Relaxed point defects in ScAlO3 (R-3)

Each is one defect in a periodic cell, named by the atoms that it adds and removes. Nearby atoms may have rearranged, and its site needn't be the most stable one. Unless it was free, the lattice is the bulk crystal's, which may come from another functional.

F in place of one O atom (Al38FO113Sc38, charge +1), relaxed in r2SCAN:
190
Lattice="7.5465 10.1663 4.5764 12.5776 -1.4523 -4.5764 -5.031 11.6187 -4.5764" pbc="T T T"
O 8.231 8.664 -7.899
O 5.847 10.356 -7.945
O 8.559 11.48 -7.863
Al 7.45 10.163 -7.125
Al 7.567 7.269 -6.666
Al 5.026 11.622 -6.675
Al 10.141 11.712 -6.746
O 9.405 4.441 -5.79
O 6.556 5.943 -5.788
O 11.584 5.927 -5.785
O 4.177 7.07 -5.799
O 9.217 7.07 -5.782
O 1.862 8.798 -5.795
O 6.951 8.841 -5.783
O 11.918 8.803 -5.791
O 4.048 10.279 -5.794
O 1.666 11.424 -5.793
O 6.742 11.393 -5.808
O 11.726 11.445 -5.802
O 4.386 13.145 -5.788
O 9.418 13.142 -5.8
O 6.555 14.633 -5.791
O 11.582 14.643 -5.801
O 9.206 15.773 -5.794
F 9.186 10.313 -5.731
Sc 7.537 4.359 -4.967
Sc 12.594 4.352 -4.968
Sc 0.007 8.713 -4.968
Sc 5.032 8.702 -4.978
Sc 2.524 13.071 -4.964
Sc 7.557 13.075 -4.966
Sc 12.595 13.092 -4.96
Sc 10.05 17.426 -4.969
Sc 10.132 8.612 -4.875
Sc 12.591 1.445 -4.174
Sc 10.061 5.749 -4.172
Sc 5.033 5.81 -4.175
Sc -2.497 10.167 -4.182
Sc 2.52 10.167 -4.181
Sc 12.593 10.189 -4.179
Sc 5.04 14.523 -4.174
Sc 10.073 14.528 -4.176
Sc 12.55 18.864 -4.208
Sc 7.49 10.157 -4.119
O 8.415 3.103 -3.352
O 13.442 3.097 -3.352
O 6.037 4.244 -3.355
O 3.178 5.73 -3.355
O 0.863 7.461 -3.354
O 5.901 7.471 -3.362
O 3.525 8.598 -3.362
O 13.567 8.605 -3.353
O 10.727 10.075 -3.354
O 3.372 11.818 -3.35
O 8.42 11.797 -3.374
O 13.443 11.829 -3.352
O 6.04 12.944 -3.36
O 1 12.966 -3.355
O 11.068 12.959 -3.353
O 3.181 14.447 -3.352
O 8.213 14.434 -3.355
O -1.853 14.471 -3.382
O 13.247 14.456 -3.351
O 10.931 16.178 -3.355
O 8.547 17.309 -3.355
O 10.714 18.802 -3.355
O 8.543 -0.105 -3.348
O 10.737 1.358 -3.341
O 11.074 4.221 -3.346
O 8.21 5.73 -3.35
O 13.241 5.726 -3.35
O 10.917 7.434 -3.346
O -1.509 8.603 -3.345
O 8.552 8.608 -3.345
O 0.662 10.091 -3.348
O 5.673 10.092 -3.345
O -1.662 11.831 -3.334
O 5.894 16.171 -3.349
O 15.961 16.189 -3.344
O 13.59 17.344 -3.336
Al 5.036 2.908 -2.478
Al 10.068 2.895 -2.463
Al 15.099 2.932 -2.476
Al -2.502 7.263 -2.468
Al 2.52 7.263 -2.475
Al 7.55 7.26 -2.466
Al 12.588 7.258 -2.462
Al 0.014 11.625 -2.471
Al 5.022 11.631 -2.46
Al 10.07 11.618 -2.471
Al 15.098 11.626 -2.47
Al 2.523 15.983 -2.469
Al 7.551 15.973 -2.471
Al 12.588 15.985 -2.468
Al 10.063 20.336 -2.472
Al 5.038 0 -2.101
Al 2.522 4.36 -2.103
Al 7.554 4.358 -2.098
Al 12.58 4.354 -2.097
Al 0.009 8.714 -2.102
Al 5.028 8.715 -2.095
Al 10.06 8.719 -2.064
Al 15.091 8.721 -2.102
Al 2.518 13.082 -2.1
Al 7.55 13.07 -2.1
Al 12.581 13.077 -2.096
Al 17.616 13.072 -2.097
Al 0.007 17.437 -2.102
Al 5.038 17.432 -2.094
Al 10.062 17.429 -2.102
O 4.378 1.535 -1.221
O 1.523 3.018 -1.214
O 6.556 3.019 -1.222
O -0.853 4.156 -1.208
O 4.183 4.167 -1.225
O 9.212 4.159 -1.216
O 1.865 5.892 -1.22
O 6.889 5.894 -1.22
O 11.921 5.889 -1.217
O 16.943 5.894 -1.222
O 4.036 7.379 -1.224
O 9.066 7.376 -1.214
O 14.096 7.38 -1.219
O 1.664 8.524 -1.222
O 6.692 8.526 -1.224
O 11.72 8.516 -1.218
O 16.75 8.524 -1.227
O 4.37 10.251 -1.217
O 9.402 10.252 -1.215
O 14.436 10.253 -1.219
O 1.516 11.744 -1.218
O 6.553 11.73 -1.224
O 11.583 11.731 -1.222
O 16.612 11.74 -1.217
O 4.178 12.883 -1.219
O 9.207 12.873 -1.228
O 14.237 12.88 -1.218
O 1.865 14.616 -1.218
O 6.891 14.603 -1.222
O 11.927 14.612 -1.216
O 4.039 16.097 -1.213
O 9.07 16.087 -1.222
O 1.663 17.246 -1.215
O 6.696 17.233 -1.216
O 4.378 18.967 -1.21
O 6.552 20.456 -1.21
Sc 2.529 1.45 -0.423
Sc 5.033 5.816 -0.39
Sc 10.066 5.807 -0.382
Sc 2.516 10.173 -0.389
Sc 7.545 10.169 -0.376
Sc 12.584 10.168 -0.387
Sc 17.603 10.172 -0.399
Sc 5.038 14.529 -0.385
Sc 10.066 14.521 -0.392
Sc 2.521 18.887 -0.385
Sc 5.055 2.92 0.38
Sc 2.517 7.271 0.39
Sc 7.55 7.261 0.4
Sc 12.579 7.263 0.401
Sc 5.03 11.623 0.398
Sc 10.065 11.621 0.394
Sc 15.092 11.625 0.396
Sc 2.53 15.986 0.398
Sc 7.555 15.976 0.394
O 5.895 4.563 1.226
O 3.519 5.709 1.223
O 8.551 5.7 1.229
O 5.692 7.19 1.223
O 10.727 7.184 1.231
O 3.372 8.917 1.22
O 8.406 8.91 1.23
O 13.435 8.911 1.228
O 6.032 10.059 1.23
O 11.06 10.055 1.228
O 3.173 11.545 1.223
O 8.211 11.539 1.233
O 13.238 11.539 1.224
O 5.893 13.265 1.231
O 10.923 13.267 1.224
O 3.521 14.417 1.227
O 8.549 14.409 1.228
O 5.7 15.896 1.232
Al 5.03 8.721 2.098
Al 10.065 8.715 2.107
Al 7.551 13.072 2.109
Al 7.547 10.166 2.48
O 6.549 8.831 3.363
O 9.204 9.971 3.365
O 6.898 11.696 3.376

F in place of one O atom (Al16FO47Sc16, charge +1), relaxed in HSE06:
80
Lattice="-5.031 -8.714 0 -10.0621 0 0 -5.031 -2.9047 -9.1528" pbc="T T T"
Sc -15.074 -8.704 -8.78
Sc -10.054 -8.727 -8.755
Sc -12.568 -4.357 -8.762
Sc -7.581 -4.371 -8.795
O -16.944 -8.764 -7.965
O -6.736 -2.715 -7.956
O -14.102 -10.271 -7.936
O -9.052 -10.306 -7.869
O -11.909 -8.807 -7.926
O -14.238 -7.056 -7.93
O -9.207 -7.067 -7.936
O -11.581 -5.924 -7.929
O -6.54 -5.886 -7.922
O -14.413 -4.409 -7.905
O -9.416 -4.44 -7.936
O -11.733 -2.691 -7.924
Al -12.574 -7.264 -7.053
Al -7.542 -7.23 -7.059
Al -10.058 -2.904 -7.056
Al -5.134 -2.909 -7.127
Al -17.53 -10.072 -6.754
Al -12.588 -10.164 -6.681
Al -15.076 -5.801 -6.667
Al -10.067 -5.81 -6.679
O -10.87 -10.39 -5.807
O -15.945 -10.346 -5.807
O -13.234 -8.639 -5.789
O -8.188 -8.641 -5.803
O -11.062 -7.152 -5.793
O -16.093 -7.133 -5.797
O -13.425 -6.008 -5.782
O -8.404 -6.007 -5.801
O -10.734 -4.269 -5.792
O -5.637 -4.231 -5.781
O -8.54 -2.796 -5.798
F -13.46 -2.768 -5.74
Sc -15.101 -8.7 -4.963
Sc -10.044 -8.713 -4.977
Sc -7.554 -4.371 -4.976
Sc -12.518 -4.46 -4.875
Sc -12.577 -7.328 -4.183
Sc -7.544 -7.262 -4.184
Sc -10.047 -2.896 -4.19
Sc -5.096 -2.918 -4.125
O -11.564 -8.862 -3.363
O -6.544 -8.828 -3.363
O -9.402 -7.357 -3.369
O -14.429 -7.345 -3.354
O -11.732 -5.643 -3.358
O -6.688 -5.611 -3.367
O -9.065 -4.476 -3.37
O -11.913 -3.004 -3.364
O -4.164 -1.28 -3.387
O -9.203 -1.249 -3.359
O -4.03 -4.462 -3.349
O -6.905 -2.994 -3.346
Al -10.058 -5.818 -2.483
Al -5.032 -5.814 -2.472
Al -7.558 -1.457 -2.46
Al -2.512 -1.458 -2.491
Al -15.096 -8.718 -2.102
Al -10.059 -8.725 -2.108
Al -12.583 -4.352 -2.068
Al -7.555 -4.363 -2.096
O -13.43 -8.909 -1.218
O -8.402 -8.911 -1.239
O -10.724 -7.184 -1.232
O -5.685 -7.187 -1.207
O -13.579 -5.7 -1.213
O -8.55 -5.701 -1.227
O -5.891 -4.564 -1.215
O -10.912 -4.545 -1.227
O -8.213 -2.822 -1.21
O -3.188 -2.822 -1.22
O -11.065 -1.343 -1.224
O -6.029 -1.347 -1.219
Sc -12.566 -7.265 -0.422
Sc -7.551 -7.263 -0.4
Sc -10.067 -2.895 -0.384
Sc -5.05 -2.921 -0.384

F in place of one O atom (Al16FO47Sc16, atomic moments summing to 0.9 μB), loosely relaxed in HSE06:
80
Lattice="-5.031 -8.714 0 -10.0621 0 0 -5.031 -2.9047 -9.1528" pbc="T T T"
Sc -15.085 -8.707 -8.764
Sc -10.054 -8.729 -8.754
Sc -12.571 -4.353 -8.76
Sc -7.574 -4.376 -8.797
O -16.96 -8.772 -7.96
O -14.244 -7.061 -7.98
O -9.412 -4.443 -7.951
O -6.732 -2.716 -7.955
O -14.098 -10.288 -7.942
O -9.052 -10.309 -7.886
O -11.91 -8.807 -7.944
O -9.211 -7.066 -7.939
O -11.584 -5.923 -7.943
O -6.55 -5.893 -7.922
O -14.43 -4.409 -7.924
O -11.733 -2.692 -7.92
Al -12.597 -7.268 -7.062
Al -7.554 -7.24 -7.055
Al -10.056 -2.912 -7.05
Al -5.126 -2.909 -7.127
Al -12.585 -10.171 -6.684
Al -17.543 -10.079 -6.741
Al -15.103 -5.81 -6.687
Al -10.063 -5.807 -6.686
O -13.498 -6.059 -5.86
O -10.866 -10.392 -5.815
O -15.947 -10.338 -5.805
O -13.231 -8.668 -5.824
O -8.224 -8.647 -5.801
O -16.107 -7.16 -5.811
O -11.064 -7.133 -5.811
O -8.399 -6.006 -5.802
O -10.686 -4.269 -5.805
O -5.655 -4.235 -5.792
F -13.483 -2.776 -5.77
O -8.53 -2.797 -5.8
Sc -15.054 -8.697 -4.954
Sc -7.561 -4.367 -4.964
Sc -10.102 -8.698 -4.945
Sc -12.485 -4.548 -4.849
Sc -7.536 -7.278 -4.196
Sc -12.612 -7.187 -4.227
Sc -10.086 -2.902 -4.193
Sc -5.06 -2.933 -4.14
O -11.556 -8.834 -3.354
O -6.549 -8.833 -3.358
O -9.378 -7.352 -3.352
O -6.694 -5.61 -3.365
O -9.053 -4.456 -3.354
O -6.879 -2.985 -3.35
O -9.209 -1.263 -3.356
O -4.168 -1.288 -3.379
O -14.467 -7.343 -3.341
O -4.027 -4.479 -3.334
O -11.906 -2.982 -3.319
O -11.669 -5.619 -3.235
Al -10.029 -5.817 -2.454
Al -5.038 -5.815 -2.464
Al -2.514 -1.455 -2.484
Al -7.547 -1.43 -2.482
Al -15.1 -8.712 -2.104
Al -10.066 -8.719 -2.109
Al -12.553 -4.354 -2.062
Al -7.549 -4.35 -2.097
O -13.437 -8.907 -1.215
O -8.404 -8.916 -1.236
O -10.693 -7.189 -1.193
O -5.694 -7.184 -1.195
O -13.583 -5.696 -1.195
O -8.536 -5.694 -1.221
O -5.891 -4.561 -1.217
O -10.901 -4.54 -1.164
O -8.201 -2.812 -1.217
O -3.186 -2.827 -1.204
O -11.066 -1.329 -1.21
O -6.03 -1.339 -1.213
Sc -12.561 -7.266 -0.436
Sc -7.558 -7.265 -0.4
Sc -10.053 -2.893 -0.392
Sc -5.049 -2.916 -0.389
